Relaxed structures: amorphous SiO2/HfO2 with an oxide layer of 75% Th and 25% Zr

Each slab has the added oxide between SiO2 below and HfO2 above. Learned potentials melted, quenched and relaxed it. DFT then relaxed only its middle, for up to 12 steps.

A slab (Hf24O112Si24Th6Zr2), relaxed in r2SCAN:
168
Lattice="10.5 0 0 0 10.5 0 0 0 29" pbc="T T F"
O 4.976 3.59 5.126
O 7.311 4.863 5.178
O 5.118 6.359 5.187
O 6.064 8.851 5.239
O 5.819 0.955 5.328
O 8.697 2.614 5.432
O 8.28 0.032 5.459
O 0.345 1.408 5.505
O 3.318 1.573 5.605
Si 5.746 4.946 5.643
O 3.46 8.271 5.842
Si 4.845 2.131 5.878
O 9.864 5.05 5.936
Si 5.002 7.804 5.916
Si 6.719 10.214 5.863
Si 9.296 1.217 6.008
Si 8.514 4.124 5.99
Si 1.825 1.175 6.183
O 1.703 10.051 6.188
O 1.164 7.209 6.394
Si 2.095 8.552 6.668
Si 0.31 5.913 6.968
O 5.679 4.941 7.275
O 5.481 2.404 7.388
O 1.847 2.175 7.471
O 7.958 3.794 7.487
O 5.318 7.782 7.516
O 6.62 9.999 7.501
O 9.252 0.925 7.638
O 1.253 4.799 7.7
Si 6.4 3.652 7.959
O 9.771 6.56 7.993
O 2.117 8.838 8.267
Si 1.799 3.466 8.449
Si 5.643 9.071 8.45
O 8.858 8.914 8.667
O 4.357 10.012 8.768
Si 9.018 0 8.907
Si 9.306 7.469 9.263
O 3.064 3.782 9.37
Si 2.938 9.645 9.433
O 6.559 3.259 9.534
O 0.68 2.789 9.562
O 10.428 0.063 9.672
O 2.392 0.671 9.664
O 7.971 0.885 9.732
O 6.239 8.755 9.883
Si 0.952 1.215 10.013
O 8.004 6.92 10.064
O 10.413 7.663 10.436
Si 7.232 2.095 10.471
O 2.991 8.903 10.84
Si 3.316 3.87 11.006
Si 7.064 7.911 10.986
O 4.329 5.118 11.144
O 10.114 5.205 11.143
O 6.268 1.359 11.476
O 8.313 2.933 11.482
O 0.715 1.438 11.599
O 3.921 2.555 11.641
Si 10.497 6.666 11.738
O 1.909 4.045 11.812
O 6.039 6.971 11.783
Zr 0.067 3.511 11.967
O 7.805 8.886 12.028
Si 5.307 5.659 12.308
O 1.479 6.78 12.341
O 6.44 4.528 12.668
Si 7.682 3.544 12.933
O 9.519 6.928 13.036
Th 2.709 8.445 13.007
Si 0.995 0.801 13.123
Th 4.881 1.297 13.125
O 2.555 0.523 13.279
O 0.29 9.862 13.272
O 9.078 4.241 13.505
O 4.647 9.555 13.54
O 4.401 6.098 13.556
O 0.274 2.09 13.806
O 7.339 2.374 13.964
Th 8.72 9.107 14.079
Hf 9.67 5.912 14.924
O 4.563 3.872 15.294
O 0.35 7.424 15.333
O 3.134 7.702 15.255
O 8.263 7.29 15.363
O 6.93 9.824 15.362
O 4.642 1.276 15.45
Th 9.284 2.604 15.593
Hf 4.266 5.873 15.585
O 0.165 4.358 15.708
O 9.223 0.327 15.822
Th 4.639 9.418 15.869
O 5.65 7.34 15.957
Si 4.13 2.619 16.213
O 7.914 4.94 16.39
O 2.536 2.513 16.54
O 2.58 5.479 16.544
O 2.538 10.045 16.585
O 7.565 2.16 17.102
Hf 7.275 6.969 17.061
Hf 7.654 0.063 17.16
Th 1.612 7.651 17.151
O 4.968 2.695 17.649
O 5.408 5.529 17.573
O 0.102 2.314 17.685
Hf 1.55 4.156 17.769
O 5.831 9.767 17.81
Hf 1.727 0.796 17.922
Zr 6.826 3.966 17.946
O 0.162 5.787 17.858
O 8.341 8.648 17.889
O 0.532 9.551 18.002
O 3.635 7.883 18.365
O 7.714 6.032 18.777
O 8.477 0.534 19.045
O 2.402 2.61 18.986
O 3.249 0.277 19.121
O 2.668 5.286 19.069
O 8.258 3.692 19.323
Hf 4.436 5.949 19.35
Hf 4.695 9.352 19.429
Hf 9.668 9.368 19.392
Hf 4.246 2.185 19.525
Hf 9.599 2.22 19.48
Hf 9.537 5.647 19.483
O 5.399 4.048 19.838
O 0.25 4.01 19.893
O 10.421 7.521 19.903
O 0.388 0.609 19.952
O 5.569 0.669 20.02
O 5.57 7.588 20.008
O 4.344 2.323 21.597
O 9.595 2.319 21.596
O 4.347 5.816 21.591
O 9.594 5.821 21.592
O 4.344 9.332 21.589
O 9.593 9.331 21.588
O 1.62 2.321 21.795
O 6.87 2.318 21.785
O 1.617 5.818 21.789
O 6.868 5.814 21.792
O 1.617 9.323 21.785
O 6.867 9.318 21.789
Hf 0.501 0.571 22.08
Hf 5.751 0.568 22.078
Hf 0.503 4.068 22.083
Hf 5.752 4.065 22.083
Hf 0.505 7.571 22.076
Hf 5.757 7.566 22.079
Hf 3.088 2.32 23.183
Hf 8.335 2.315 23.178
Hf 3.09 5.818 23.174
Hf 8.34 5.815 23.177
Hf 3.088 9.323 23.173
Hf 8.34 9.32 23.174
O 4.381 7.572 23.544
O 9.632 7.572 23.545
O 1.936 0.568 23.607
O 4.378 0.571 23.551
O 7.184 0.568 23.603
O 9.627 0.568 23.553
O 1.939 4.072 23.609
O 4.38 4.07 23.555
O 7.187 4.064 23.608
O 9.627 4.07 23.551
O 1.942 7.571 23.597
O 7.193 7.566 23.604

A slab (Hf24O112Si24Th6Zr2), relaxed in r2SCAN:
168
Lattice="10.5 0 0 0 10.5 0 0 0 31" pbc="T T F"
O 4.485 0.013 5.492
O 4.401 7.62 5.554
O 4.502 2.638 6.038
O 2.312 8.982 6.132
Si 3.951 9.093 6.091
O 3.802 5.15 6.234
Si 5.057 1.201 6.489
O 6.688 1.162 6.654
Si 4.222 6.594 6.835
O 2.048 3.235 6.866
Si 3.596 3.694 6.882
O 0.42 6.954 7.269
Si 1.615 8.083 7.341
O 8.996 0.065 7.541
O 10.227 4.294 7.491
O 5.656 6.439 7.577
O 4.698 9.013 7.554
O 2.917 7.122 7.75
O 8.428 6.353 7.767
Si 7.608 0.792 7.97
O 4.47 0.941 8.006
Si 0.862 3.185 7.966
Si 9.959 5.845 8.008
O 0.477 1.61 8.149
O 0.916 9.347 8.142
Si 10.395 0.1 8.403
O 4.059 3.789 8.43
Si 6.963 6.134 8.47
Si 5.059 10.08 8.702
O 8.03 2.126 8.841
O 6.933 4.547 8.76
O 6.671 10.283 8.869
O 1.39 3.783 9.393
O 10.234 5.822 9.597
Si 7.188 3.248 9.661
O 5.776 2.546 9.921
O 6.821 6.914 9.859
O 9.88 10.49 9.918
Si 4.331 3.277 9.983
O 4.582 9.757 10.222
Si 0.695 4.818 10.414
O 3.294 2.106 10.481
O 7.865 3.777 11.049
O 1.816 5.687 11.149
O 4.48 4.372 11.191
Si 7.341 7.465 11.25
Si 0.013 0.042 11.39
O 0.935 1.358 11.448
O 6.859 8.967 11.385
O 8.922 7.422 11.498
O 10.408 4.031 11.559
Si 5.519 9.876 11.566
O 0.869 9.197 11.716
Si 2.473 1.68 11.794
O 6.03 0.809 12.018
Si 8.974 3.82 12.247
O 3.312 7.201 12.448
O 6.716 6.511 12.516
O 9.293 10.317 12.466
O 3.118 0.468 12.645
Si 2.01 6.269 12.619
O 2.509 2.927 12.824
Zr 9.969 8.357 12.866
O 4.936 9.172 12.911
O 8.911 2.475 13.077
O 8.785 5.133 13.236
Th 4.979 4.784 13.35
O 0.723 6.858 13.343
Si 3.972 8.12 13.612
Th 7.382 1.088 13.744
O 2.563 5.151 13.707
Si 7.764 6.28 13.792
O 6.345 3.227 13.949
Si 2.809 0.133 14.225
Si 1.967 3.646 14.152
O 8.503 7.641 14.259
O 2.77 8.958 14.362
O 0.434 3.724 14.547
O 4.831 7.079 14.482
O 1.377 0.722 14.608
O 7.153 5.621 15.123
O 8.977 0.272 15.171
O 3.983 0.627 15.199
O 2.797 3.243 15.448
O 4.961 4.606 15.824
Th 9.912 5.384 15.891
O 6.403 1.532 15.975
O 8.738 3.369 16.079
Hf 6.717 3.481 16.103
Th 0.037 1.636 16.163
O 0.059 7.493 16.166
O 2.841 6.489 16.341
O 6.364 9.27 16.254
Th 8.663 9.078 16.696
Zr 5.026 0.159 16.846
Th 5.361 7.14 16.778
Hf 3.158 4.608 16.934
Hf 1.883 8.235 16.897
O 3.837 8.938 16.905
O 0.474 9.926 17.037
O 1.068 4.43 17.26
O 7.549 7.24 17.524
O 9.021 0.875 17.869
O 6.631 3.199 18.14
O 9.267 5.337 18.055
O 4.676 5.464 18.227
O 3.434 3.176 18.416
O 0.876 1.923 18.457
O 4.454 0.775 18.745
O 1.885 7.444 18.659
O 9.325 8.679 18.834
O 2.119 10.158 18.902
Hf 0.134 4.158 19.098
O 6.853 10.484 19.12
Hf 0.032 10.368 19.166
Hf 7.828 1.722 19.309
Hf 8.603 6.812 19.348
Hf 5.059 3.755 19.428
Hf 2.671 1.535 19.527
O 4.615 8.377 19.494
O 6.843 6.016 19.882
O 9.264 3.066 20.06
Hf 2.535 8.598 20.104
O 10.168 5.743 20.327
Hf 5.496 10.027 20.454
O 9.213 0.625 20.577
O 6.322 2.461 20.596
O 1.354 3.616 20.602
O 4.089 5.049 20.715
Hf 5.196 6.751 20.685
O 0.638 8.947 20.687
O 1.28 1.016 21.043
O 3.839 2.528 21.015
O 3.563 10.345 21.21
O 6.255 8.441 21.425
O 8.872 7.587 21.475
O 3.305 7.593 21.737
Hf 10.352 2.298 21.752
Hf 2.679 4.107 22.086
Hf 9.991 9.347 22.344
Hf 10.111 5.946 22.364
O 5.988 6.125 22.449
O 6.183 0.313 22.498
Hf 5.374 2.402 22.465
O 1.638 5.683 22.643
Hf 2.542 0.592 22.878
O 9.731 4.017 22.925
O 9.69 0.849 23.021
Hf 7.404 7.636 22.96
O 1.789 2.521 23.051
O 7.211 2.724 23.216
O 4.423 4.144 23.152
O 1.256 9.648 23.182
O 0.17 7.558 23.43
Hf 2.261 7.716 23.433
O 8.346 9.315 23.577
O 4.258 1.335 23.702
O 8.467 6.058 23.666
Hf 7.979 0.973 24.136
O 3.378 9.449 24.134
Hf 5.297 9.9 24.116
Hf 5.065 5.858 24.175
O 5.863 7.928 24.286
Hf 8.104 4.1 24.351
O 3.311 6.589 24.678
O 6.449 4.859 25.15
O 6.537 0.281 25.306
O 8.702 2.445 25.255

A slab (Hf24O112Si24Th6Zr2), relaxed in r2SCAN:
168
Lattice="10.5 0 0 0 10.5 0 0 0 30" pbc="T T F"
O 0.985 2.749 5.345
O 1.237 5.369 5.472
O 4.037 5.784 5.543
O 2.121 0.061 5.719
O 10.129 0.573 5.72
O 2.299 7.861 5.697
O 9.185 4.072 5.928
Si 0.334 4.105 6.043
O 6.572 4.59 6.031
Si 2.515 6.272 6.02
O 8.583 8.67 6.025
Si 1.067 1.28 6.054
O 7.373 2.01 6.107
O 6.233 7.219 6.091
Si 5.492 5.781 6.357
Si 7.741 3.559 6.559
Si 1.964 9.177 6.594
Si 9.562 9.841 6.633
O 6.373 9.893 6.564
Si 7.108 8.425 6.723
Si 7.122 0.737 7.122
O 0.416 9.106 7.144
O 8.574 0.166 7.649
O 1.441 1.63 7.623
O 0.587 4.054 7.643
O 2.531 6.176 7.638
O 5.068 5.57 7.917
O 2.905 9.26 7.92
O 7.752 3.458 8.214
O 3.155 3.699 8.188
O 7.347 8.009 8.283
O 6.284 1.317 8.379
Si 1.657 3.068 8.36
Si 3.575 5.255 8.472
Si 7.015 2.461 9.297
Si 2.704 9.544 9.508
Si 7.877 8.367 9.794
O 2.764 0.614 9.895
O 1.387 2.878 9.94
O 9.217 9.278 9.933
O 3.41 5.489 10.036
O 3.962 8.768 10.121
O 5.835 3.128 10.222
O 1.309 9.008 10.177
O 8.153 1.979 10.321
O 6.619 9.135 10.469
O 8.138 7.003 10.641
Si 1.837 1.574 10.828
Si 10.489 9.668 10.886
O 0.352 0.804 11.025
O 5.403 6.847 11.029
Si 5.253 8.481 11.012
Si 4.179 5.852 11.387
O 7.329 4.674 11.64
Si 6.033 3.65 11.75
Si 7.87 6.188 12.011
O 4.703 4.5 12.149
O 2.607 1.938 12.17
Th 9.071 2.67 12.202
O 3.142 6.58 12.331
O 10.159 9.295 12.411
O 5.034 9.054 12.472
O 9.332 5.741 12.608
O 0.447 3.347 12.789
O 6.538 2.603 12.868
O 7.054 6.88 13.204
O 0.938 7.101 13.477
Si 2.517 7.011 13.75
O 8.877 1.275 13.922
Si 10.123 6.296 13.917
Si 4.351 9.372 13.881
Th 2.22 3.18 14.015
O 2.921 8.579 14
O 4.455 0.449 14.118
Th 10 9.833 14.558
O 9.271 7.46 14.687
O 2.861 5.838 14.799
Th 6.587 1.207 14.926
O 10.48 5.04 14.867
O 7.802 9.58 14.863
O 5.284 8.616 15.015
Zr 7.163 7.514 15.142
O 1.567 1.389 15.233
O 5.618 5.845 15.769
O 3.45 3.194 15.958
O 6.949 3.316 16.124
O 8.062 5.789 16.23
Si 6.701 4.91 16.493
O 5.051 0.79 16.61
Hf 2.996 1.241 16.67
O 2.944 9.742 16.714
O 1.101 6.854 16.774
Zr 10.148 5.405 16.857
O 10.05 9.239 16.855
O 7.757 0.939 16.981
Hf 4.836 9.214 16.994
Th 3.247 5.483 17.084
O 6.919 8.444 17.091
O 1.307 4.235 17.509
O 9.397 3.663 17.652
Hf 8.265 9.68 17.805
O 4.312 7.431 17.869
O 6.36 4.712 18.08
Hf 7.636 2.674 18.153
Hf 0.588 8.091 18.36
O 2.081 1.553 18.526
O 9.723 6.509 18.633
Hf 0.448 2.818 18.785
O 4.902 9.808 18.898
O 9.29 1.566 18.965
O 2.146 6.782 19.06
O 6.006 2.259 19.284
O 3.663 4.568 19.404
O 9.704 9.235 19.389
O 1.96 9.283 19.425
O 7.385 10.037 19.585
Hf 3.683 8.204 19.694
O 8.039 4.011 19.957
O 0.563 4.143 20.23
Th 5.843 4.563 20.314
Hf 5.705 0.506 20.404
Hf 9.127 0.31 20.536
Hf 2.426 0.467 20.491
Hf 2.157 5.45 20.529
Hf 9.213 5.611 20.456
O 0.552 1.252 20.893
O 7.483 6.428 20.929
O 3.978 1.68 20.968
O 3.953 6.655 20.997
O 7.508 1.384 21.131
O 0.477 6.639 21.053
O 3.958 9.638 21.061
O 2.244 0.222 22.635
O 5.753 0.225 22.633
O 9.254 0.225 22.629
O 2.242 5.474 22.637
O 5.751 5.479 22.633
O 9.249 5.478 22.64
O 2.247 2.746 22.835
O 5.75 2.75 22.825
O 9.248 2.752 22.827
O 2.257 7.999 22.832
O 5.756 8.002 22.824
O 9.259 8 22.832
Hf 0.496 1.632 23.118
Hf 3.999 1.634 23.12
Hf 7.501 1.634 23.114
Hf 0.506 6.882 23.125
Hf 4.006 6.885 23.119
Hf 7.506 6.885 23.119
Hf 2.248 4.217 24.22
Hf 5.751 4.219 24.214
Hf 9.248 4.218 24.22
Hf 2.257 9.467 24.221
Hf 5.759 9.467 24.215
Hf 9.259 9.47 24.216
O 0.5 0.256 24.59
O 4.002 0.258 24.589
O 7.51 0.258 24.584
O 0.494 3.065 24.647
O 4.002 3.069 24.645
O 7.498 3.068 24.643
O 0.5 5.507 24.597
O 3.998 5.509 24.587
O 7.497 5.51 24.592
O 4.012 8.317 24.647
O 7.505 8.318 24.645
O 0.51 8.315 24.652

A slab (Hf24O112Si24Th6Zr2), relaxed in r2SCAN:
168
Lattice="10.5 0 0 0 10.5 0 0 0 30" pbc="T T F"
O 5.09 1.649 5.406
O 2.459 2.173 5.422
O 3.092 10.142 5.389
O 7.808 2.2 5.671
O 2.63 7.328 5.696
Si 3.602 1.123 5.891
O 6.095 4.151 5.933
O 10.441 2.784 5.986
O 9.418 0.23 6.149
Si 6.279 2.517 6.123
O 2.141 4.635 6.079
O 0.182 6.115 6.141
Si 3.26 8.761 6.239
Si 1.507 3.139 6.318
Si 9.194 1.832 6.448
Si 1.749 6.162 6.472
O 4.846 8.746 6.463
O 8.343 5.433 6.579
O 9.32 8.074 6.706
Si 6.777 5.261 6.923
O 6.265 6.781 6.878
O 7.219 9.412 7.001
Si 9.443 6.507 7.077
Si 8.832 9.543 7.102
Si 6.088 8.315 7.369
O 3.617 1.126 7.522
O 6.202 2.205 7.722
O 2.619 8.9 7.717
O 1.699 2.822 7.913
O 8.988 1.961 8.072
O 1.749 6.509 8.079
O 6.53 4.688 8.423
Si 3.077 2.262 8.549
O 4.138 3.494 8.649
O 9.324 9.931 8.601
O 9.465 6.393 8.709
Si 5.746 3.326 8.8
Si 2.61 7.685 8.791
O 5.972 8.357 9.001
O 3.969 6.852 9.105
Si 9.25 0.88 9.314
O 0.202 1.22 9.925
Si 0.17 6.6 9.882
O 1.405 7.788 9.929
O 2.75 1.797 10.034
Si 4.943 7.81 10.063
O 0.869 5.173 10.207
O 6.047 3.061 10.369
O 8.216 0.712 10.561
O 4.101 9.099 10.554
Si 1.476 1.116 10.871
O 9.825 6.949 11.211
O 5.517 6.952 11.24
O 1.914 10.145 11.292
Th 2.35 4.233 11.444
O 9.661 9.435 11.906
Si 3.402 9.774 11.873
Si 5.775 3.353 11.964
Si 8.403 10.458 12.037
O 1.434 2.137 12.102
O 4.196 3.132 12.252
O 6.08 4.869 12.455
Si 9.913 7.935 12.472
O 3.991 0.534 12.635
Si 5.194 6.217 12.651
O 3.606 5.82 12.821
O 7.202 9.681 12.759
O 6.705 2.421 12.862
O 3.258 8.605 12.971
O 8.929 1.117 13.071
O 0.831 7.888 13.259
O 1.83 4.094 13.529
O 8.867 7.434 13.583
Si 7.891 2.043 13.891
O 5.602 7.17 13.851
Si 2.047 8.604 14.044
Th 2.939 1.939 14.084
O 8.729 3.289 14.478
O 1.749 10.1 14.621
Th 7.277 8.345 14.682
Hf 2.676 5.427 14.786
O 7.186 1.193 15.095
O 2.494 7.545 15.204
O 3.823 3.866 15.311
O 1.06 2.13 15.702
O 0.871 5.129 15.663
O 4.103 1.284 15.932
Hf 10.011 3.54 15.916
O 6.292 6.665 16.24
Hf 5.892 1.045 16.542
O 6.096 9.5 16.506
Zr 1.115 0.284 16.585
O 3.326 5.842 16.796
O 8.568 7.693 16.758
O 9.968 9.84 16.815
O 9.115 5.075 17.008
Th 4.491 7.774 17.009
O 2.757 9.609 17.168
O 9.178 2.337 17.251
O 6.092 2.957 17.338
Zr 4.392 4.137 17.338
Th 0.346 6.606 17.307
Hf 7.494 6.149 17.806
O 5.47 5.531 18.314
Th 8.315 9.351 18.346
O 1.201 0.729 18.649
O 6.787 0.809 18.59
O 1.277 4.963 18.571
Hf 7.904 2.686 18.676
O 6.627 7.812 18.778
O 1.314 8.064 18.828
O 9.334 7.138 19.147
O 7.518 4.536 19.189
O 4.06 8.342 19.181
Hf 2.598 9.749 19.163
O 3.898 3.676 19.259
O 3.961 0.609 19.721
O 9.088 1.94 20.045
O 9.597 9.704 20.125
Hf 2.232 4.604 20.198
Hf 5.638 4.593 20.288
Hf 5.689 0.827 20.42
Hf 0.253 1.079 20.434
Hf 5.399 7.655 20.502
Hf 0.169 7.923 20.451
O 4.088 5.927 20.595
O 6.385 2.687 20.759
O 1.471 2.745 20.866
O 6.419 9.541 20.894
O 1.497 9.697 20.93
O 6.676 6.203 20.98
O 1.331 6.265 20.975
O 0.163 0.938 22.567
O 5.413 0.933 22.579
O 0.158 4.433 22.568
O 5.408 4.427 22.581
O 0.161 7.935 22.569
O 5.41 7.923 22.581
O 2.692 0.932 22.763
O 7.941 0.93 22.773
O 2.688 4.436 22.765
O 7.935 4.428 22.781
O 2.69 7.935 22.765
O 7.939 7.93 22.776
Hf 1.575 2.684 23.047
Hf 1.574 6.185 23.049
Hf 1.575 9.684 23.049
Hf 6.824 2.678 23.068
Hf 6.824 6.179 23.067
Hf 6.827 9.68 23.063
Hf 4.159 0.931 24.16
Hf 9.416 0.931 24.158
Hf 4.157 4.432 24.162
Hf 9.416 4.429 24.16
Hf 4.157 7.931 24.162
Hf 9.414 7.931 24.159
O 0.211 2.684 24.525
O 5.454 2.678 24.54
O 0.21 6.182 24.526
O 5.455 6.176 24.54
O 0.209 9.686 24.524
O 5.453 9.68 24.53
O 3.012 2.683 24.576
O 8.269 2.678 24.593
O 3.011 6.185 24.581
O 8.27 6.182 24.589
O 3.011 9.683 24.584
O 8.268 9.682 24.589

A slab (Hf24O112Si24Th6Zr2), relaxed in r2SCAN:
168
Lattice="10.5 0 0 0 10.5 0 0 0 30" pbc="T T F"
O 4.387 8.602 5.379
O 2.157 7.042 5.519
O 7.006 9.18 5.544
O 1.742 9.541 5.597
O 4.971 0.527 5.79
O 9.665 8.575 5.807
Si 2.89 8.423 5.955
Si 5.517 9.542 6.096
O 5.868 2.868 6.234
O 10.315 5.756 6.199
O 10.125 0.453 6.327
O 2.182 4.626 6.259
O 7.888 6.806 6.303
O 8.047 4.34 6.404
Si 8.16 8.385 6.378
Si 0.329 9.527 6.417
O 3.144 2.26 6.542
Si 1.388 6 6.497
Si 4.702 1.822 6.701
O 0.4 2.81 6.718
Si 8.85 5.644 6.868
Si 1.938 3.24 7.022
Si 7.188 3.207 7.125
Si 9.874 1.693 7.299
O 8.286 2.009 7.281
O 3.113 8.473 7.572
O 5.635 9.435 7.709
O 1.496 6.551 8.028
O 8.072 8.752 7.972
O 0.643 9.047 7.955
O 4.987 1.571 8.293
O 8.966 5.626 8.491
Si 1.843 8.073 8.496
O 1.97 3.516 8.607
O 6.578 3.609 8.595
O 10.328 1.296 8.784
Si 6.776 9.222 8.836
O 7.199 0.151 9.4
Si 5.497 2.65 9.406
Si 2.896 4.312 9.749
O 3.797 5.633 9.797
O 6.291 8.262 10.014
O 4.181 3.273 10.135
Si 8.713 5.299 10.079
O 2.145 8.143 10.063
O 9.614 3.928 10.201
Si 10.26 1.106 10.381
O 7.182 5.259 10.594
O 6.259 2.087 10.742
Si 7.271 0.841 10.838
O 0.357 10.172 10.771
O 1.777 4.457 10.924
O 8.786 1.239 11.094
O 0.688 2.16 11.173
Si 0.362 3.728 11.234
O 9.462 6.286 11.182
O 4.223 9.291 11.265
Si 5.761 8.873 11.424
Si 2.907 8.327 11.464
Th 5.269 5.468 11.735
O 6.685 10.175 11.863
O 3.455 7.016 12.236
Si 0.441 9.688 12.321
O 6.134 7.738 12.486
O 9.716 8.68 12.543
O 1.946 9.088 12.524
O 10.325 4.296 12.665
Si 10.035 5.926 12.677
O 0.93 6.607 13.005
O 0.282 0.377 13.388
O 3.419 4.643 13.606
O 6.133 5.058 13.671
Th 7.948 8.66 13.754
O 9.061 6.308 13.93
Hf 2.523 6.512 14.121
O 7.946 0.361 14.301
O 2.141 2.445 14.728
Si 2.919 3.818 14.91
O 4.303 7.099 14.928
Zr 0.571 1.287 15.089
O 7.241 7.236 15.531
O 1.908 7.906 15.538
Si 7.084 0.548 15.629
O 1.947 4.992 15.573
O 6.114 9.684 15.575
Th 5.741 5.473 15.734
O 9.332 8.538 15.762
O 6.458 1.993 16.021
O 9.662 2.218 16.015
O 4.151 3.666 15.988
Hf 9.002 6.27 15.998
Th 3.804 9.071 16.203
O 7.997 4.652 16.308
O 1.282 10.386 16.295
O 4.084 0.646 16.812
Hf 0.461 8.646 16.808
O 7.92 0.136 17.004
O 0.184 6.543 17.14
O 5.393 7.6 17.234
Hf 7.197 8.677 17.226
Zr 4.791 2.279 17.523
Th 8.215 2.627 17.625
O 8.25 7.127 17.868
Th 1.638 4.876 18.002
O 6.197 3.943 18.202
O 3.364 6.013 18.414
O 3.054 8.783 18.404
O 3.025 2.913 18.498
O 10.12 3.552 18.499
O 10.156 9.014 18.636
O 6.205 1.484 18.797
O 6.296 9.109 18.992
Hf 4.679 7.365 19.132
Hf 9.4 7.125 19.532
O 0.443 5.816 19.781
O 8.315 0.531 20.134
O 8.324 5.536 20.059
O 5.703 6.113 20.119
Hf 6.34 0.131 20.222
O 1.39 0.624 20.177
Hf 6.385 4.341 20.243
O 4.141 0.605 20.257
Hf 2.74 9.551 20.276
Hf 2.9 2.235 20.357
Hf 9.853 4.178 20.404
Hf 10.023 10.076 20.406
O 1.184 3.244 20.828
O 4.682 3.228 20.808
O 8.091 3.171 20.763
O 8.612 8.431 20.778
O 4.391 8.457 20.809
O 1.054 8.562 20.846
O 2.903 4.516 22.47
O 6.405 4.513 22.469
O 9.903 4.516 22.469
O 2.91 9.762 22.465
O 6.405 9.765 22.468
O 9.911 9.767 22.465
O 2.906 1.988 22.656
O 6.402 1.987 22.66
O 9.904 1.99 22.663
O 2.904 7.237 22.666
O 6.408 7.235 22.657
O 9.9 7.239 22.663
Hf 1.155 3.106 22.949
Hf 1.153 8.353 22.948
Hf 4.657 8.353 22.95
Hf 8.154 8.355 22.948
Hf 4.653 3.107 22.951
Hf 8.152 3.105 22.951
Hf 2.907 0.517 24.047
Hf 9.906 0.518 24.049
Hf 6.403 0.52 24.051
Hf 2.901 5.767 24.056
Hf 6.404 5.769 24.053
Hf 9.899 5.768 24.054
O 1.152 4.472 24.425
O 4.651 4.475 24.426
O 8.152 4.475 24.424
O 1.159 9.722 24.42
O 4.658 9.725 24.422
O 8.158 9.728 24.416
O 1.158 1.663 24.472
O 4.652 1.668 24.479
O 8.152 1.668 24.478
O 1.148 6.914 24.478
O 4.657 6.916 24.477
O 8.15 6.92 24.484
